Relaxed crystal structures

ZnBe4Se5 (I-4m2), relaxed in r2SCAN:
{"group": "I-4m2", "cell": {"a": 3.711, "c": 26.485}, "sites": [["Zn", "2a", 0, 0, 0], ["Be", "4e", 0, 0, 0.2019], ["Be", "4e", 0, 0, 0.3944], ["Se", "4f", 0, 0.5, 0.0582], ["Se", "4f", 0, 0.5, 0.6538], ["Se", "2c", 0, 0.5, 0.25]]}

ZnBe4Se5 (R3m), relaxed in r2SCAN:
{"group": "R3m", "cell": {"a": 3.721, "c": 45.758}, "sites": [["Zn", "3a", 0, 0, 0], ["Be", "3a", 0, 0, 0.1982], ["Be", "3a", 0, 0, 0.4022], ["Be", "3a", 0, 0, 0.5961], ["Be", "3a", 0, 0, 0.8002], ["Se", "3a", 0, 0, 0.0531], ["Se", "3a", 0, 0, 0.247], ["Se", "3a", 0, 0, 0.451], ["Se", "3a", 0, 0, 0.6446], ["Se", "3a", 0, 0, 0.849]]}

ZnB4Se3 (P-43m), relaxed in r2SCAN:
{"group": "P-43m", "cell": {"a": 4.853}, "sites": [["Zn", "1a", 0, 0, 0], ["Se", "3c", 0, 0.5, 0.5], ["B", "4e", 0.2374, 0.2374, 0.2374]]}

ZnBe4Se5 (R3m), relaxed in r2SCAN:
{"group": "R3m", "cell": {"a": 3.721, "c": 91.544}, "sites": [["Zn", "3a", 0, 0, 0], ["Zn", "3a", 0, 0, 0.7041], ["Be", "3a", 0, 0, 0.4052], ["Be", "3a", 0, 0, 0.1042], ["Be", "3a", 0, 0, 0.8032], ["Be", "3a", 0, 0, 0.5022], ["Be", "3a", 0, 0, 0.2012], ["Be", "3a", 0, 0, 0.9002], ["Be", "3a", 0, 0, 0.5992], ["Be", "3a", 0, 0, 0.2981], ["Se", "3a", 0, 0, 0.0264], ["Se", "3a", 0, 0, 0.7307], ["Se", "3a", 0, 0, 0.4296], ["Se", "3a", 0, 0, 0.1286], ["Se", "3a", 0, 0, 0.8276], ["Se", "3a", 0, 0, 0.5266], ["Se", "3a", 0, 0, 0.2256], ["Se", "3a", 0, 0, 0.9246], ["Se", "3a", 0, 0, 0.6236], ["Se", "3a", 0, 0, 0.3224]]}

ZnSi2Se (R3m), relaxed in r2SCAN:
{"group": "R3m", "cell": {"a": 3.895, "c": 19.568}, "sites": [["Zn", "3a", 0, 0, 0], ["Si", "3a", 0, 0, 0.1217], ["Si", "3a", 0, 0, 0.4929], ["Se", "3a", 0, 0, 0.6142]]}

ZnB2Se4 (I-4), relaxed in r2SCAN:
{"group": "I-4", "cell": {"a": 5.299, "c": 9.33}, "sites": [["Zn", "2a", 0, 0, 0], ["B", "2b", 0, 0, 0.5], ["B", "2c", 0, 0.5, 0.25], ["Se", "8g", 0.2659, 0.2928, 0.1354]]}

ZnB2Se4 (I-4), relaxed in PBEsol:
{"group": "I-4", "cell": {"a": 5.245, "c": 9.271}, "sites": [["Zn", "2a", 0, 0, 0], ["B", "2b", 0, 0, 0.5], ["B", "2c", 0, 0.5, 0.25], ["Se", "8g", 0.269, 0.2898, 0.137]]}

ZnBe4Se5 (I-4), relaxed in r2SCAN:
{"group": "I-4", "cell": {"a": 8.311, "c": 5.269}, "sites": [["Zn", "2a", 0, 0, 0], ["Be", "8g", 0.1962, 0.4008, -0.0014], ["Se", "2c", 0, 0.5, 0.25], ["Se", "8g", 0.7888, 0.1071, 0.2691]]}

ZnBe2Se3 (P3m1), relaxed in r2SCAN:
{"group": "P3m1", "cell": {"a": 3.77, "c": 9.276}, "sites": [["Zn", "1a", 0, 0, 0], ["Be", "1b", "1/3", "2/3", 0.3385], ["Be", "1c", "2/3", "1/3", 0.6556], ["Se", "1a", 0, 0, 0.2622], ["Se", "1b", "1/3", "2/3", 0.5791], ["Se", "1c", "2/3", "1/3", 0.8948]]}
